Relaxed point defects in NaN3Sr6I4 (R-3m)

Each is one defect in a periodic cell, named by the atoms that it adds and removes. Nearby atoms may have rearranged, and its site needn't be the most stable one. Unless it was free, the lattice is the bulk crystal's, which may come from another functional.

Te in place of one I atom (I27N21Na7Sr42Te, charge -1), relaxed in r2SCAN+rVV10:
98
Lattice="-10.0773 3.4909 0 -2.0155 10.4726 0 -2.0155 -1.1636 -27.0235" pbc="T T T"
I -6.043 1.166 -25.008
I -8.063 4.649 -25.018
I -12.093 4.652 -25.011
I -4.036 4.652 -25.015
I -6.045 8.15 -25.014
I -10.07 8.152 -25.022
I -12.093 11.638 -25.012
Sr -4.028 0.005 -22.477
Sr -10.073 3.494 -22.477
Sr -6.042 3.495 -22.476
Sr -12.088 6.987 -22.483
Sr -8.066 6.981 -22.482
Sr -4.024 6.976 -22.478
Sr -10.073 10.47 -22.481
N -8.058 2.325 -21.18
N -4.025 2.331 -21.178
N -10.079 5.821 -21.176
N -6.048 5.824 -21.179
N -12.086 9.308 -21.174
N -8.059 9.308 -21.181
N -4.029 9.306 -21.184
Sr -6.042 1.164 -19.858
Sr -2.015 1.158 -19.859
Sr -8.061 4.655 -19.86
Sr -4.033 4.658 -19.86
Sr -10.071 8.147 -19.853
Sr -6.046 8.148 -19.857
Sr -12.092 11.638 -19.86
I -10.074 3.497 -17.353
I -6.036 3.495 -17.351
I -4.028 6.981 -17.358
I -12.091 6.981 -17.346
I -8.069 6.981 -17.338
I -10.081 10.475 -17.344
I -6.036 10.473 -17.349
Sr -8.07 2.343 -14.784
Sr -4.032 2.308 -14.784
Sr -10.069 5.803 -14.781
Sr -6.018 5.826 -14.783
Sr -12.1 9.318 -14.783
Sr -8.045 9.317 -14.782
Sr -4.024 9.305 -14.795
N -2.013 1.161 -13.526
N -4.013 4.631 -13.514
N -8.04 4.676 -13.513
N -10.072 8.145 -13.511
N -6.037 8.145 -13.52
N -12.083 11.638 -13.519
N -8.08 11.64 -13.515
Sr -6.039 3.491 -12.198
Sr -2.012 3.483 -12.192
Sr -8.056 6.983 -12.191
Sr -10.076 10.474 -12.192
Sr -10.118 3.47 -12.127
Sr -4.025 7.029 -12.125
Sr -5.998 10.448 -12.124
I -8.027 2.307 -9.69
I -4.024 2.351 -9.689
I -10.052 5.833 -9.687
I -6.066 5.805 -9.685
I -2.013 5.792 -9.683
I -8.082 9.322 -9.686
Te -4.01 9.304 -9.687
Sr -2.01 1.113 -7.246
Sr -8.059 4.651 -7.184
Sr -4.025 4.658 -7.185
Sr -10.075 8.145 -7.176
Sr -6 8.165 -7.244
Sr -8.049 11.633 -7.182
Sr -12.136 11.656 -7.246
N -10.069 3.487 -5.855
N -6.04 3.491 -5.866
N -2.024 3.509 -5.861
N -8.078 6.958 -5.858
N -10.052 10.47 -5.868
N -6.042 10.469 -5.853
N -4.032 6.977 -5.849
Sr -4.018 2.316 -4.59
Sr -10.1 5.806 -4.589
Sr -6.051 5.831 -4.585
Sr -2.006 5.838 -4.592
Sr -8.044 9.291 -4.593
Sr -4.026 9.307 -4.579
Sr -10.084 12.789 -4.59
I -2.015 1.165 -2.015
I -4.028 4.647 -2.019
I -8.062 4.651 -2.022
I -10.075 8.143 -2.021
I -6.042 8.145 -2.009
I -2.014 8.14 -2.015
I -8.063 11.63 -2.027
Na -10.074 3.492 -0.025
Na -6.05 3.476 -0.029
Na -2.007 3.489 -0.027
Na -8.061 6.97 -0.025
Na -4.035 6.984 -0.024
Na -10.083 10.47 -0.025
Na -6.042 10.487 -0.028

Te in place of one I atom (I27N21Na7Sr42Te, charge +1, atomic moments summing to 0.8 μB), loosely relaxed in r2SCAN+rVV10:
98
Lattice="-10.0773 3.4909 0 -2.0155 10.4726 0 -2.0155 -1.1636 -27.0235" pbc="T T T"
Na -8.105 2.282 -27.014
Na -4.103 2.322 -26.972
Na -6.09 5.784 -26.974
Na -4.114 9.233 -26.967
Na -12.151 9.269 -27.016
Na -8.133 9.263 -26.977
Na -10.151 5.732 -26.932
I -6.103 1.126 -25.027
I -12.166 4.607 -25.016
I -8.1 4.61 -25.022
I -4.073 4.632 -25.02
I -10.146 8.099 -25.026
I -6.115 8.106 -25.01
I -12.139 11.598 -25.042
Sr -4.066 -0.03 -22.458
Sr -10.109 3.461 -22.464
Sr -6.079 3.463 -22.462
Sr -8.103 6.949 -22.463
Sr -12.125 6.953 -22.463
Sr -4.062 6.953 -22.464
Sr -10.112 10.439 -22.467
N -8.091 2.295 -21.177
N -4.063 2.299 -21.177
N -10.111 5.789 -21.176
N -6.078 5.791 -21.177
N -12.123 9.28 -21.175
N -8.095 9.279 -21.178
N -4.061 9.277 -21.178
Sr -6.076 1.135 -19.851
Sr -2.046 1.133 -19.856
Sr -8.089 4.625 -19.855
Sr -4.061 4.626 -19.855
Sr -10.104 8.12 -19.851
Sr -6.077 8.117 -19.854
Sr -12.119 11.608 -19.854
I -10.084 3.47 -17.347
I -6.042 3.467 -17.337
I -12.093 6.953 -17.339
I -8.073 6.958 -17.335
I -4.034 6.953 -17.346
I -10.087 10.448 -17.337
I -6.047 10.446 -17.344
Sr -8.052 2.319 -14.824
Sr -4.013 2.286 -14.818
Sr -10.054 5.779 -14.816
Sr -6.012 5.805 -14.818
Sr -12.084 9.284 -14.827
Sr -8.038 9.293 -14.82
Sr -4.008 9.287 -14.839
N -1.996 1.135 -13.51
N -8.031 4.642 -13.501
N -3.994 4.62 -13.506
N -10.061 8.118 -13.5
N -6.025 8.125 -13.517
N -12.07 11.62 -13.519
N -8.053 11.614 -13.505
Sr -10.065 10.457 -12.252
Sr -10.105 3.447 -12.175
Sr -6.01 3.475 -12.248
Sr -1.99 3.467 -12.229
Sr -8.041 6.95 -12.234
Sr -3.991 7.019 -12.199
Sr -5.978 10.406 -12.181
I -7.956 2.33 -9.724
I -4.012 2.273 -9.682
I -10.035 5.806 -9.666
I -5.939 5.825 -9.726
I -8.131 9.323 -9.707
I -1.983 5.769 -9.628
Te -3.99 9.258 -9.594
Sr -7.814 4.756 -7.377
Sr -2.044 1.032 -7.255
Sr -3.977 4.42 -7.274
Sr -6.185 8.285 -7.348
Sr -11.937 11.746 -7.348
Sr -10.081 8.083 -7.239
Sr -8.078 11.618 -7.183
N -9.575 3.666 -6.209
N -5.953 3.503 -5.879
N -2.002 3.492 -5.855
N -7.982 6.989 -5.872
N -10.123 10.442 -5.85
N -6.119 10.434 -5.837
N -2.53 10.14 -5.512
Sr -10.124 5.721 -4.638
Sr -8.098 9.252 -4.556
Sr -10.11 12.683 -4.56
Sr -4.042 2.325 -4.534
Sr -6.273 5.652 -4.477
Sr -1.864 5.697 -4.501
Sr -4.386 9.355 -4.293
I -8.182 4.549 -2.054
I -4.088 4.654 -2.083
I -2.1 8.081 -2.086
I -8.112 11.59 -2.068
I -2.075 1.169 -1.984
I -10.103 8.049 -2.036
I -6.174 8.03 -1.953

Te in place of one I atom (I27N21Na7Sr42Te, atomic moments summing to 0.2 μB), loosely relaxed in r2SCAN+rVV10:
98
Lattice="-10.0773 3.4909 0 -2.0155 10.4726 0 -2.0155 -1.1636 -27.0235" pbc="T T T"
Na -4.104 2.313 -26.99
Na -10.155 5.726 -26.952
Na -6.09 5.76 -26.99
Na -4.112 9.233 -26.999
Na -8.143 9.262 -27.02
I -6.094 1.119 -25.013
I -12.158 4.599 -24.997
I -8.102 4.6 -25.002
I -4.065 4.622 -25.003
I -10.134 8.092 -25.013
I -6.111 8.102 -25.004
I -12.138 11.597 -25.024
Sr -4.06 -0.038 -22.46
Sr -10.105 3.453 -22.464
Sr -6.071 3.453 -22.463
Sr -12.12 6.944 -22.462
Sr -8.09 6.944 -22.464
Sr -4.057 6.95 -22.465
Sr -10.104 10.435 -22.467
N -8.086 2.291 -21.173
N -4.057 2.291 -21.171
N -10.102 5.782 -21.174
N -6.07 5.782 -21.173
N -12.117 9.274 -21.174
N -8.088 9.272 -21.173
N -4.055 9.273 -21.172
Sr -2.037 1.13 -19.852
Sr -8.083 4.62 -19.851
Sr -4.051 4.62 -19.852
Sr -6.072 8.108 -19.851
Sr -12.113 11.601 -19.851
Sr -6.072 1.129 -19.849
Sr -10.099 8.112 -19.849
I -4.035 6.952 -17.352
I -10.081 3.467 -17.349
I -6.043 3.462 -17.345
I -12.095 6.951 -17.344
I -8.066 6.955 -17.342
I -10.084 10.448 -17.343
I -6.05 10.443 -17.349
Sr -8.054 2.324 -14.808
Sr -4.013 2.289 -14.805
Sr -10.056 5.787 -14.802
Sr -6.017 5.807 -14.808
Sr -12.087 9.284 -14.817
Sr -8.042 9.297 -14.808
Sr -4.012 9.292 -14.826
N -1.995 1.14 -13.522
N -4 4.62 -13.519
N -8.03 4.65 -13.513
N -10.064 8.127 -13.51
N -6.028 8.13 -13.531
N -12.075 11.619 -13.535
N -8.059 11.62 -13.518
Sr -10.108 3.448 -12.156
Sr -6.012 3.477 -12.228
Sr -1.999 3.474 -12.213
Sr -8.041 6.957 -12.218
Sr -3.995 7.023 -12.181
Sr -5.98 10.411 -12.166
Sr -10.07 10.465 -12.236
I -7.959 2.331 -9.743
I -3.999 2.264 -9.693
I -10.039 5.829 -9.707
I -5.949 5.828 -9.739
I -8.126 9.336 -9.715
I -1.979 5.789 -9.648
Te -4.009 9.266 -9.643
Sr -7.85 4.749 -7.377
Sr -3.949 4.39 -7.297
Sr -6.193 8.323 -7.337
Sr -11.954 11.823 -7.343
Sr -1.919 0.971 -7.215
Sr -10.073 8.09 -7.215
Sr -8.096 11.652 -7.148
N -9.581 3.709 -6.247
N -5.871 3.53 -5.915
N -7.968 7.021 -5.896
N -10.151 10.449 -5.856
N -1.978 3.501 -5.845
N -6.179 10.429 -5.819
N -2.538 10.104 -5.492
Sr -4.031 2.304 -4.564
Sr -10.113 5.664 -4.649
Sr -8.118 9.271 -4.555
Sr -10.28 12.753 -4.579
Sr -6.315 5.616 -4.508
Sr -1.842 5.685 -4.5
Sr -4.351 9.36 -4.307
I -4.094 4.638 -2.072
I -8.134 11.61 -2.067
I -2.081 1.162 -1.964
I -8.175 4.563 -2.021
I -10.114 8.044 -2.014
I -2.105 8.066 -2.022
I -6.179 8.029 -1.939
Na -6.091 3.443 -0.012
Na -10.128 10.432 -0.017
